Relaxed structures from a DFT study of HfCp(NMe2)3 adsorbed on α-cristobalite SiO2(101) with 4.9 Si-CH3 per nm²

They can include metastable forms and reference structures, such as a clean host or a free molecule. Learned potentials proposed many of the starting structures, and made any amorphous part.

A slab (C19H55HfN3O56Si32), relaxed in r2SCAN+rVV10 with the first 40 atoms held:
166
Lattice="12.8567 0 0 -2.0524 12.6918 0 0 0 33" pbc="T T F"
H 7.08 2.814 5
H 3.353 5.987 5
H -0.375 9.16 5
H 8.755 12.333 5
H 1.73 0.184 5.474
H 10.859 3.357 5.474
H 7.132 6.53 5.474
H 3.405 9.703 5.474
O 5.86 1.102 6.332
O 2.133 4.275 6.332
O 11.262 7.448 6.332
O 7.535 10.621 6.332
Si 6.589 2.542 6.355
Si 2.862 5.715 6.355
Si -0.866 8.888 6.355
Si 8.264 12.061 6.355
Si 2.254 0.294 6.843
O 9.267 0.518 6.773
Si 11.383 3.467 6.843
O 5.539 3.691 6.773
Si 7.656 6.64 6.843
O 1.812 6.864 6.773
Si 3.929 9.813 6.843
O 10.941 10.037 6.773
O 0 2.816 6.898
O 9.129 5.989 6.898
O 5.402 9.162 6.898
O 1.675 12.335 6.898
Si 5.232 0.017 7.345
O 2.383 1.84 7.29
Si 1.505 3.19 7.345
O 11.512 5.013 7.29
Si 10.634 6.363 7.345
O 7.785 8.186 7.29
Si 6.907 9.536 7.345
O 4.058 11.358 7.29
O 7.806 2.577 7.414
O 4.078 5.75 7.414
O 0.351 8.923 7.414
O 9.48 12.096 7.414
Si 9.103 1.72 7.843
Si 5.377 4.893 7.845
Si 1.647 8.066 7.838
Si 10.777 11.239 7.842
O 10.409 2.671 7.866
O 6.68 5.848 7.865
O 2.954 9.016 7.866
O -0.774 12.191 7.865
O 5.278 0.629 8.842
O 1.547 3.8 8.843
O 10.672 6.993 8.836
O 6.958 10.152 8.838
O 8.882 1.133 9.328
O 5.191 4.301 9.335
O 1.413 7.466 9.313
O 10.563 10.646 9.326
Si 4.74 0.366 10.34
Si 1.01 3.533 10.34
O 9.404 5.27 10.332
Si 10.141 6.708 10.331
Si 6.413 9.888 10.332
O 0.26 2.105 10.378
O 5.662 8.46 10.362
O 1.924 11.637 10.371
O 3.711 1.543 10.746
O 5.382 11.062 10.731
O 10.991 0.593 10.824
Si 9.525 1.272 10.801
Si 5.818 4.462 10.816
O -0.025 4.7 10.755
O 3.542 6.937 10.77
Si 2.08 7.62 10.772
O 9.097 7.855 10.779
O -0.185 10.115 10.83
Si -1.651 10.789 10.799
O 7.284 3.791 10.899
O 2.235 9.172 11.205
O -1.508 12.339 11.248
O 9.685 2.82 11.253
O 5.951 6.013 11.254
Si 5.013 7.339 11.336
Si 1.307 10.5 11.348
O 5.947 0.397 11.419
Si 12.477 0.98 11.356
O 2.223 3.576 11.413
Si 8.794 4.176 11.367
O 11.358 6.745 11.4
O 7.623 9.917 11.408
O 8.558 0.516 11.849
Si 3.54 2.726 11.845
Si -0.18 5.901 11.839
O 1.122 6.868 11.831
O 10.238 10.026 11.841
O 4.839 3.701 11.853
Si 8.932 9.062 11.857
Si 5.209 12.229 11.853
C 12.372 1.563 13.105
C 8.825 4.828 13.097
C 4.831 7.925 13.072
H 4.094 8.728 13.092
C 1.236 11.051 13.108
H 11.589 2.321 13.186
H 9.6 5.585 13.225
H 0.413 11.757 13.237
H 7.87 5.297 13.341
H 2.152 11.541 13.438
H 0.443 2.006 13.467
C 3.368 2.054 13.55
H 5.754 8.3 13.517
H 4.238 10.737 13.532
C 5.011 11.504 13.53
H 2.525 1.369 13.64
C -0.354 5.267 13.556
C 8.732 8.446 13.582
H 11.638 4.614 13.667
H 4.451 7.115 13.697
H 7.947 7.692 13.661
H 12.108 0.733 13.765
H 4.274 1.503 13.809
H 9.007 4.045 13.837
H 0.539 4.703 13.838
H 1.05 10.197 13.763
H 5.947 11.034 13.842
H 6.885 2.588 13.854
H 9.663 7.997 13.933
H 3.239 2.86 14.277
H -0.461 6.095 14.26
H 8.484 9.271 14.254
H 4.75 12.258 14.272
H 9.311 1.646 14.459
H 5.727 4.242 14.578
H 6.106 5.963 14.657
C 7.148 2.054 14.756
C 8.427 1.549 15.071
C 5.772 5.098 15.248
H 11.636 3.463 15.64
H 4.745 5.324 15.58
C 6.267 1.704 15.811
H 5.221 1.963 15.878
H 10.662 5.699 15.891
C 8.344 0.891 16.32
H 10.852 2.082 16.424
N 6.647 4.864 16.375
C 11.062 3.147 16.523
N 9.843 3.911 16.676
H 9.155 0.405 16.842
C 7.005 0.982 16.776
C 10.144 5.327 16.787
H 6.961 6.929 16.757
Hf 7.901 3.31 16.854
H 9.234 5.918 16.905
C 6.6 6.018 17.26
H 11.724 3.276 17.393
H 10.795 5.534 17.65
H 5.569 6.221 17.59
H 6.623 0.585 17.705
H 7.21 5.856 18.151
H 5.639 3.209 18.721
N 7.732 3.338 18.887
H 9.751 3.458 19.418
C 6.422 3.189 19.486
C 8.774 3.329 19.887
H 6.324 2.244 20.044
H 6.208 4.006 20.192
H 8.79 2.388 20.458
H 8.635 4.141 20.617

A slab (C19H55HfN3O56Si32), relaxed in r2SCAN+rVV10 with the first 40 atoms held:
166
Lattice="12.8567 0 0 -2.0524 12.6918 0 0 0 33" pbc="T T F"
H 7.08 2.814 5
H 3.353 5.987 5
H -0.375 9.16 5
H 8.755 12.333 5
H 1.73 0.184 5.474
H 10.859 3.357 5.474
H 7.132 6.53 5.474
H 3.405 9.703 5.474
O 5.86 1.102 6.332
O 2.133 4.275 6.332
O 11.262 7.448 6.332
O 7.535 10.621 6.332
Si 6.589 2.542 6.355
Si 2.862 5.715 6.355
Si -0.866 8.888 6.355
Si 8.264 12.061 6.355
Si 2.254 0.294 6.843
O 9.267 0.518 6.773
Si 11.383 3.467 6.843
O 5.539 3.691 6.773
Si 7.656 6.64 6.843
O 1.812 6.864 6.773
Si 3.929 9.813 6.843
O 10.941 10.037 6.773
O 0 2.816 6.898
O 9.129 5.989 6.898
O 5.402 9.162 6.898
O 1.675 12.335 6.898
Si 5.232 0.017 7.345
O 2.383 1.84 7.29
Si 1.505 3.19 7.345
O 11.512 5.013 7.29
Si 10.634 6.363 7.345
O 7.785 8.186 7.29
Si 6.907 9.536 7.345
O 4.058 11.358 7.29
O 7.806 2.577 7.414
O 4.078 5.75 7.414
O 0.351 8.923 7.414
O 9.48 12.096 7.414
Si 9.104 1.719 7.844
Si 5.374 4.893 7.839
Si 1.648 8.066 7.841
Si 10.777 11.239 7.844
O 10.408 2.673 7.866
O 6.681 5.844 7.866
O 2.954 9.019 7.865
O -0.773 12.19 7.865
O 5.274 0.629 8.843
O 1.545 3.819 8.838
O 10.685 6.97 8.839
O 6.955 10.151 8.842
O 8.905 1.122 9.329
O 5.145 4.294 9.316
O 1.437 7.47 9.323
O 10.561 10.66 9.332
Si 4.746 0.357 10.343
O 0.288 2.084 10.324
Si 1.017 3.526 10.334
Si 10.148 6.713 10.336
Si 6.426 9.879 10.342
O 9.397 5.286 10.395
O 5.674 8.453 10.367
O 1.946 11.619 10.375
O 9.115 7.889 10.718
Si 9.545 1.276 10.804
O 3.71 1.517 10.771
O 7.274 3.759 10.776
Si 5.811 4.442 10.776
O -0.031 4.671 10.788
O 3.558 6.942 10.817
Si 2.09 7.612 10.791
O -0.184 10.117 10.823
Si -1.652 10.79 10.807
O 5.389 11.045 10.76
O 11.012 0.606 10.859
O 9.684 2.827 11.241
O 5.972 5.991 11.216
O 2.228 9.162 11.242
Si 8.745 4.15 11.349
Si 5.047 7.323 11.346
O -1.502 12.334 11.28
O 5.963 0.396 11.412
Si 12.511 0.999 11.354
O 2.232 3.561 11.405
O 11.369 6.755 11.398
O 7.633 9.914 11.421
Si 1.305 10.495 11.353
O 4.852 3.691 11.834
O 1.13 6.843 11.834
Si 8.944 9.046 11.849
O 10.244 10.021 11.849
O 8.578 0.514 11.851
Si 3.551 2.721 11.851
Si -0.185 5.894 11.851
Si 5.223 12.236 11.851
C 12.473 1.699 13.057
H 11.758 2.526 13.068
C 8.571 4.682 13.105
C 4.968 7.883 13.103
C 1.203 11.073 13.103
H 7.785 5.435 13.176
H 4.146 8.591 13.224
H 0.409 11.818 13.186
H 0.583 2.099 13.365
H 5.885 8.371 13.435
H 9.48 5.102 13.537
H 7.985 7.51 13.486
C 8.749 8.287 13.511
H 2.125 11.533 13.463
C 3.387 2.092 13.573
C -0.392 5.306 13.583
H 4.219 10.867 13.64
C 5.04 11.579 13.562
H 2.603 1.342 13.671
H 8.266 3.829 13.713
H 11.599 4.654 13.69
H 12.149 0.979 13.811
H 4.777 7.032 13.761
H 9.69 7.819 13.812
H 0.955 10.239 13.764
H 4.328 1.633 13.886
H 0.489 4.75 13.908
H 5.956 11.062 13.854
H 8.344 12.069 13.999
H 3.167 2.908 14.266
H -0.524 6.156 14.256
H 8.476 9.015 14.274
H 10.892 11.328 14.279
H 4.86 12.388 14.274
H 9.758 2.17 14.359
C 8.747 11.494 14.821
C 10.096 11.11 14.974
H 8.989 0.799 15.17
C 9.484 1.754 15.341
H 11.525 3.44 15.617
H -0.356 12.005 15.662
H 8.744 2.439 15.785
C 8.02 10.988 15.925
H 2.521 0.812 16.096
H 6.965 11.128 16.114
N 10.632 1.608 16.204
C 10.208 10.36 16.171
C 11.193 2.91 16.521
C -0.107 12.657 16.497
H 11.116 9.934 16.57
C 8.923 10.28 16.758
Hf 9.568 12.675 16.942
H 10.454 3.55 17.027
N 0.76 0.414 17.196
H 12.059 2.819 17.181
H 0.57 12.105 17.168
H 8.674 9.782 17.683
H 1.65 2.208 17.9
C 1.157 1.3 18.28
H 9.388 1.396 18.69
N 10.993 0.069 18.88
H 0.294 1.604 18.877
H 1.872 0.805 18.955
C 9.845 0.748 19.439
H 10.461 11.417 19.435
H 9.08 0.04 19.794
C 9.583 11.912 19.862
H 8.907 11.131 20.244
H 10.13 1.369 20.303
H 9.929 12.494 20.731

A slab (C19H55HfN3O56Si32), relaxed in r2SCAN+rVV10 with the first 40 atoms held:
166
Lattice="12.8567 0 0 -2.0524 12.6918 0 0 0 33" pbc="T T F"
H 7.08 2.814 5
H 3.353 5.987 5
H -0.375 9.16 5
H 8.755 12.333 5
H 1.73 0.184 5.474
H 10.859 3.357 5.474
H 7.132 6.53 5.474
H 3.405 9.703 5.474
O 5.86 1.102 6.332
O 2.133 4.275 6.332
O 11.262 7.448 6.332
O 7.535 10.621 6.332
Si 6.589 2.542 6.355
Si 2.862 5.715 6.355
Si -0.866 8.888 6.355
Si 8.264 12.061 6.355
Si 2.254 0.294 6.843
O 9.267 0.518 6.773
Si 11.383 3.467 6.843
O 5.539 3.691 6.773
Si 7.656 6.64 6.843
O 1.812 6.864 6.773
Si 3.929 9.813 6.843
O 10.941 10.037 6.773
O 0 2.816 6.898
O 9.129 5.989 6.898
O 5.402 9.162 6.898
O 1.675 12.335 6.898
Si 5.232 0.017 7.345
O 2.383 1.84 7.29
Si 1.505 3.19 7.345
O 11.512 5.013 7.29
Si 10.634 6.363 7.345
O 7.785 8.186 7.29
Si 6.907 9.536 7.345
O 4.058 11.358 7.29
O 7.806 2.577 7.414
O 4.078 5.75 7.414
O 0.351 8.923 7.414
O 9.48 12.096 7.414
Si 9.103 1.72 7.841
Si 5.375 4.894 7.844
Si 1.649 8.065 7.844
Si 10.776 11.239 7.838
O 10.408 2.673 7.866
O 6.682 5.844 7.865
O 2.953 9.019 7.866
O -0.774 12.189 7.866
O 5.284 0.626 8.838
O 1.554 3.804 8.842
O 10.675 6.975 8.843
O 6.947 10.165 8.837
O 8.892 1.124 9.323
O 5.158 4.315 9.332
O 1.448 7.469 9.33
O 10.546 10.639 9.315
Si 4.743 0.364 10.334
Si 1.023 3.533 10.341
Si 10.148 6.703 10.343
O 5.693 8.426 10.322
Si 6.418 9.87 10.334
O 0.267 2.108 10.367
O 9.402 5.273 10.379
O 1.942 11.628 10.384
O 3.708 1.537 10.719
O 11.01 0.596 10.819
Si 9.543 1.266 10.792
O 7.27 3.772 10.821
Si 5.801 4.443 10.807
O -0.013 4.701 10.756
Si 2.089 7.622 10.804
O 9.112 7.864 10.77
O -0.182 10.104 10.774
Si -1.645 10.787 10.775
O 5.37 11.013 10.79
O 3.557 6.953 10.855
O 9.681 2.815 11.244
O 2.227 9.172 11.245
O -1.483 12.337 11.212
Si 12.5 0.976 11.346
O 5.948 5.986 11.284
Si 1.289 10.497 11.345
O 5.963 0.404 11.397
O 2.229 3.565 11.421
Si 8.758 4.149 11.355
O 11.366 6.745 11.409
Si 5.055 7.345 11.353
O 7.633 9.906 11.405
O 8.581 0.496 11.832
Si 3.54 2.696 11.849
O 4.841 3.668 11.847
Si -0.18 5.89 11.848
O 10.253 10.038 11.834
O 1.124 6.857 11.852
Si 8.953 9.067 11.851
Si 5.215 12.237 11.851
C 12.424 1.532 13.104
C 8.651 4.727 13.105
C 5.011 8.051 13.054
H 4.306 8.885 13.055
C 1.114 11.042 13.096
H 11.599 2.236 13.23
H 7.857 5.472 13.185
H 0.333 11.801 13.158
H 0.483 2.026 13.433
H 5.98 8.44 13.369
H 2.578 1.169 13.495
C 3.348 1.941 13.512
H 9.572 5.186 13.467
H 2.024 11.459 13.528
H 11.663 4.514 13.625
C -0.371 5.226 13.556
C 8.789 8.438 13.573
C 5.009 11.653 13.583
H 8 7.694 13.673
H 0.801 10.196 13.71
H 4.14 11.005 13.692
H 12.24 0.679 13.761
H 4.287 1.468 13.809
H 8.4 3.893 13.765
H 0.543 4.705 13.849
H 4.671 7.337 13.806
H 9.728 7.973 13.884
H 5.888 11.092 13.908
H 2.909 5.727 13.981
H 3.084 2.673 14.274
H 5.461 5.005 14.275
H -0.553 6.03 14.272
H 2.27 8.516 14.319
H 8.576 9.256 14.266
H 4.882 12.505 14.256
C 3.313 5.156 14.805
C 4.663 4.781 14.966
H 1.5 7.147 15.133
C 1.989 8.106 15.302
H 4.021 9.802 15.594
H 7.057 5.694 15.669
H 1.243 8.79 15.736
C 2.583 4.646 15.906
H 1.526 4.779 16.091
H 7.866 7.2 16.107
C 4.774 4.034 16.164
N 3.131 7.968 16.175
C 7.297 6.348 16.506
C 3.682 9.274 16.496
H 5.684 3.616 16.57
C 3.487 3.946 16.745
Hf 4.113 6.347 16.926
H 2.934 9.912 16.99
H 7.977 5.802 17.179
N 6.105 6.787 17.2
H 4.541 9.19 17.166
H 3.237 3.448 17.67
H 6.973 8.589 17.907
C 6.488 7.676 18.285
H 1.848 7.751 18.631
N 3.456 6.434 18.855
H 5.62 7.972 18.878
H 7.206 7.189 18.963
H 4.971 5.097 19.44
C 2.294 7.107 19.39
H 1.526 6.396 19.732
C 4.084 5.59 19.85
H 3.403 4.806 20.22
H 2.559 7.731 20.258
H 4.41 6.174 20.724

A slab (C19H55HfN3O56Si32), relaxed in r2SCAN+rVV10 with the first 40 atoms held:
166
Lattice="12.8567 0 0 -2.0524 12.6918 0 0 0 33" pbc="T T F"
H 7.08 2.814 5
H 3.353 5.987 5
H -0.375 9.16 5
H 8.755 12.333 5
H 1.73 0.184 5.474
H 10.859 3.357 5.474
H 7.132 6.53 5.474
H 3.405 9.703 5.474
O 5.86 1.102 6.332
O 2.133 4.275 6.332
O 11.262 7.448 6.332
O 7.535 10.621 6.332
Si 6.589 2.542 6.355
Si 2.862 5.715 6.355
Si -0.866 8.888 6.355
Si 8.264 12.061 6.355
Si 2.254 0.294 6.843
O 9.267 0.518 6.773
Si 11.383 3.467 6.843
O 5.539 3.691 6.773
Si 7.656 6.64 6.843
O 1.812 6.864 6.773
Si 3.929 9.813 6.843
O 10.941 10.037 6.773
O 0 2.816 6.898
O 9.129 5.989 6.898
O 5.402 9.162 6.898
O 1.675 12.335 6.898
Si 5.232 0.017 7.345
O 2.383 1.84 7.29
Si 1.505 3.19 7.345
O 11.512 5.013 7.29
Si 10.634 6.363 7.345
O 7.785 8.186 7.29
Si 6.907 9.536 7.345
O 4.058 11.358 7.29
O 7.806 2.577 7.414
O 4.078 5.75 7.414
O 0.351 8.923 7.414
O 9.48 12.096 7.414
Si 9.103 1.72 7.844
Si 5.376 4.892 7.844
Si 1.647 8.066 7.839
Si 10.778 11.239 7.841
O 10.41 2.671 7.866
O 6.68 5.846 7.865
O 2.954 9.017 7.866
O -0.774 12.192 7.865
O 5.279 0.633 8.841
O 1.548 3.802 8.843
O 10.676 6.994 8.837
O 6.957 10.143 8.839
O 8.885 1.139 9.331
O 5.18 4.295 9.33
O 1.418 7.467 9.316
O 10.567 10.642 9.322
Si 4.753 0.362 10.342
Si 1.023 3.528 10.343
O 9.423 5.252 10.315
Si 10.148 6.696 10.332
Si 6.421 9.884 10.337
O 0.28 2.097 10.376
O 5.67 8.457 10.394
O 1.952 11.626 10.371
O 5.388 11.058 10.725
O 11.003 0.597 10.814
Si 9.533 1.268 10.804
O 3.716 1.526 10.763
Si 5.821 4.449 10.804
O -0.015 4.686 10.772
O 3.547 6.93 10.774
Si 2.085 7.614 10.776
O 9.099 7.836 10.791
O -0.167 10.114 10.812
Si -1.635 10.782 10.79
O 7.289 3.78 10.859
O 5.959 6 11.243
O 2.246 9.163 11.216
O -1.498 12.331 11.243
O 9.682 2.812 11.276
Si 8.79 4.17 11.349
Si 5.018 7.322 11.348
Si 1.321 10.495 11.347
O 5.966 0.401 11.415
Si 12.49 0.974 11.351
O 2.241 3.571 11.411
O 11.362 6.729 11.405
O 7.644 9.924 11.397
O 8.577 0.495 11.849
O 1.126 6.862 11.833
O 10.263 10.009 11.831
Si 3.552 2.718 11.853
O 4.856 3.687 11.852
Si -0.174 5.891 11.851
Si 8.946 9.062 11.851
Si 5.219 12.221 11.85
C 8.764 4.877 13.05
C 12.381 1.552 13.1
H 8.049 5.702 13.063
C 4.84 7.852 13.105
C 1.236 11.053 13.103
H 11.587 2.297 13.18
H 4.051 8.601 13.177
H 0.424 11.774 13.218
H 9.733 5.28 13.344
H 2.157 11.527 13.444
H 0.445 2.011 13.464
H 5.747 8.273 13.54
H 4.26 10.681 13.481
C 5.008 11.473 13.515
C 3.372 2.066 13.566
C -0.334 5.262 13.575
C 8.741 8.48 13.585
H 2.539 1.369 13.656
H 11.736 4.515 13.676
H 4.537 6.995 13.71
H 7.874 7.83 13.7
H 12.13 0.718 13.76
H 4.283 1.534 13.85
H 8.451 4.16 13.811
H 1.025 10.205 13.758
H 5.95 11.028 13.843
H 0.607 4.801 13.883
H 9.623 7.924 13.909
H 6.636 2.625 14.023
H 9.16 1.788 14.244
H 3.217 2.88 14.278
H -0.549 6.079 14.269
H 8.615 9.333 14.256
H 4.703 12.204 14.264
H 6.168 5.479 14.432
C 7.033 2.023 14.828
C 8.369 1.588 14.951
H 5.34 4.128 15.22
C 5.887 5.053 15.407
H 10.812 2.359 15.613
H 8.038 6.607 15.68
C 6.307 1.527 15.938
H 5.19 5.764 15.877
C 8.475 0.815 16.133
H 5.262 1.702 16.149
H 11.707 3.816 16.053
N 7.037 4.826 16.249
H 9.374 0.349 16.509
C 11.107 2.985 16.453
C 7.676 6.089 16.579
C 7.199 0.773 16.743
Hf 7.941 3.139 16.952
H 11.778 2.393 17.097
H 6.975 6.766 17.09
N 9.958 3.468 17.189
H 8.534 5.94 17.238
H 6.949 0.271 17.666
H 10.928 5.213 17.911
C 10.414 4.313 18.282
H 5.813 4.654 18.742
N 7.334 3.228 18.897
H 11.13 3.777 18.925
H 9.579 4.632 18.908
H 8.778 1.79 19.419
C 6.234 3.966 19.476
H 5.429 3.301 19.824
C 7.934 2.329 19.861
H 7.216 1.583 20.238
H 6.562 4.552 20.349
H 8.319 2.877 20.735

A slab (C8H32O56Si32), relaxed in r2SCAN+rVV10 with the first 40 atoms held:
128
Lattice="12.8567 0 0 -2.0524 12.6918 0 0 0 26" pbc="T T F"
H 7.08 2.814 5
H 3.353 5.987 5
H -0.375 9.16 5
H 8.755 12.333 5
H 1.73 0.184 5.474
H 10.859 3.357 5.474
H 7.132 6.53 5.474
H 3.405 9.703 5.474
O 5.86 1.102 6.332
O 2.133 4.275 6.332
O 11.262 7.448 6.332
O 7.535 10.621 6.332
Si 6.589 2.542 6.355
Si 2.862 5.715 6.355
Si -0.866 8.888 6.355
Si 8.264 12.061 6.355
Si 2.254 0.294 6.843
O 9.267 0.518 6.773
Si 11.383 3.467 6.843
O 5.539 3.691 6.773
Si 7.656 6.64 6.843
O 1.812 6.864 6.773
Si 3.929 9.813 6.843
O 10.941 10.037 6.773
O 0 2.816 6.898
O 9.129 5.989 6.898
O 5.402 9.162 6.898
O 1.675 12.335 6.898
Si 5.232 0.017 7.345
O 2.383 1.84 7.29
Si 1.505 3.19 7.345
O 11.512 5.013 7.29
Si 10.634 6.363 7.345
O 7.785 8.186 7.29
Si 6.907 9.536 7.345
O 4.058 11.358 7.29
O 7.806 2.577 7.414
O 4.078 5.75 7.414
O 0.351 8.923 7.414
O 9.48 12.096 7.414
Si 9.103 1.72 7.841
Si 5.376 4.893 7.841
Si 1.649 8.066 7.841
Si 10.778 11.239 7.841
O 10.408 2.673 7.865
O 6.68 5.846 7.865
O 2.953 9.018 7.865
O -0.774 12.191 7.865
O 5.275 0.633 8.841
O 1.549 3.804 8.842
O 10.678 6.975 8.843
O 6.951 10.153 8.841
O 8.892 1.12 9.322
O 5.164 4.295 9.321
O 1.438 7.467 9.321
O 10.567 10.64 9.322
Si 4.739 0.368 10.339
Si 1.012 3.541 10.341
Si 10.144 6.717 10.342
Si 6.416 9.887 10.34
O 0.251 2.12 10.369
O 9.382 5.295 10.38
O 5.661 8.462 10.366
O 1.926 11.637 10.366
O 11.002 0.592 10.828
Si 9.541 1.277 10.791
O 3.711 1.538 10.761
O 7.275 3.765 10.825
Si 5.814 4.45 10.79
O -0.015 4.713 10.761
O 3.551 6.941 10.825
Si 2.089 7.624 10.789
O 9.118 7.891 10.757
O -0.18 10.11 10.828
Si -1.64 10.798 10.791
O 5.386 11.056 10.762
O 9.698 2.831 11.216
O 5.971 6.003 11.22
O 2.244 9.178 11.216
O -1.482 12.351 11.216
Si 12.492 0.984 11.348
Si 5.041 7.33 11.347
Si 1.31 10.503 11.348
O 5.95 0.397 11.414
O 2.222 3.569 11.418
Si 8.763 4.155 11.352
O 11.357 6.749 11.416
O 7.626 9.92 11.416
O 8.566 0.536 11.842
O 4.84 3.709 11.841
O 1.117 6.882 11.842
O 10.242 10.06 11.844
Si 3.546 2.73 11.853
Si -0.179 5.906 11.853
Si 8.949 9.08 11.852
Si 5.219 12.249 11.853
C 12.414 1.546 13.103
C 8.68 4.708 13.111
C 4.962 7.897 13.101
C 1.236 11.061 13.106
H 11.638 2.306 13.209
H 7.836 5.389 13.242
H 4.143 8.609 13.22
H 0.364 11.701 13.252
H 9.582 5.23 13.433
H 5.88 8.389 13.427
H 2.118 11.626 13.408
H 0.497 1.976 13.451
C 3.385 2.084 13.57
C -0.346 5.268 13.572
C 8.781 8.43 13.567
C 5.047 11.61 13.57
H 2.623 1.31 13.653
H 11.687 4.563 13.678
H 7.989 7.687 13.653
H 4.232 10.893 13.666
H 12.156 0.71 13.756
H 8.526 3.852 13.771
H 4.771 7.051 13.765
H 1.135 10.201 13.772
H 4.337 1.652 13.886
H 0.574 4.755 13.864
H 9.718 7.958 13.872
H 5.97 11.111 13.872
H 3.136 2.888 14.265
H -0.507 6.09 14.272
H 8.571 9.24 14.269
H 4.865 12.429 14.269

The free adsorbate (C11H23HfN3), relaxed in r2SCAN+rVV10:
38
C11H23HfN3
Hf -0.043 -0.27 -0.175
C -1.682 -1.786 -1.406
C -0.658 -1.498 -2.342
C 0.539 -2.083 -1.875
C 0.262 -2.723 -0.646
C -1.115 -2.542 -0.358
H -2.711 -1.466 -1.473
H -0.766 -0.931 -3.254
H 1.501 -2.028 -2.361
H 0.97 -3.254 -0.027
H -1.63 -2.91 0.516
C -1.358 2.394 0.328
N -1.266 1.306 -0.636
C -2.122 1.591 -1.767
H -1.032 3.348 -0.115
H -2.393 2.537 0.672
H -0.736 2.196 1.202
H -2.089 0.79 -2.503
H -3.17 1.723 -1.454
H -1.822 2.521 -2.271
C 3.065 -0.388 -0.409
N 1.865 0.419 -0.393
C 2.191 1.818 -0.592
H 2.84 -1.44 -0.226
H 3.595 -0.316 -1.372
H 3.772 -0.065 0.37
H 2.706 1.98 -1.551
H 1.291 2.433 -0.589
H 2.86 2.188 0.2
C -1.475 -0.551 2.476
N -0.188 -0.312 1.86
C 0.862 -0.23 2.85
H -1.728 0.242 3.196
H -2.271 -0.569 1.725
H -1.507 -1.507 3.023
H 1.821 -0.028 2.37
H 0.957 -1.162 3.429
H 0.668 0.576 3.575
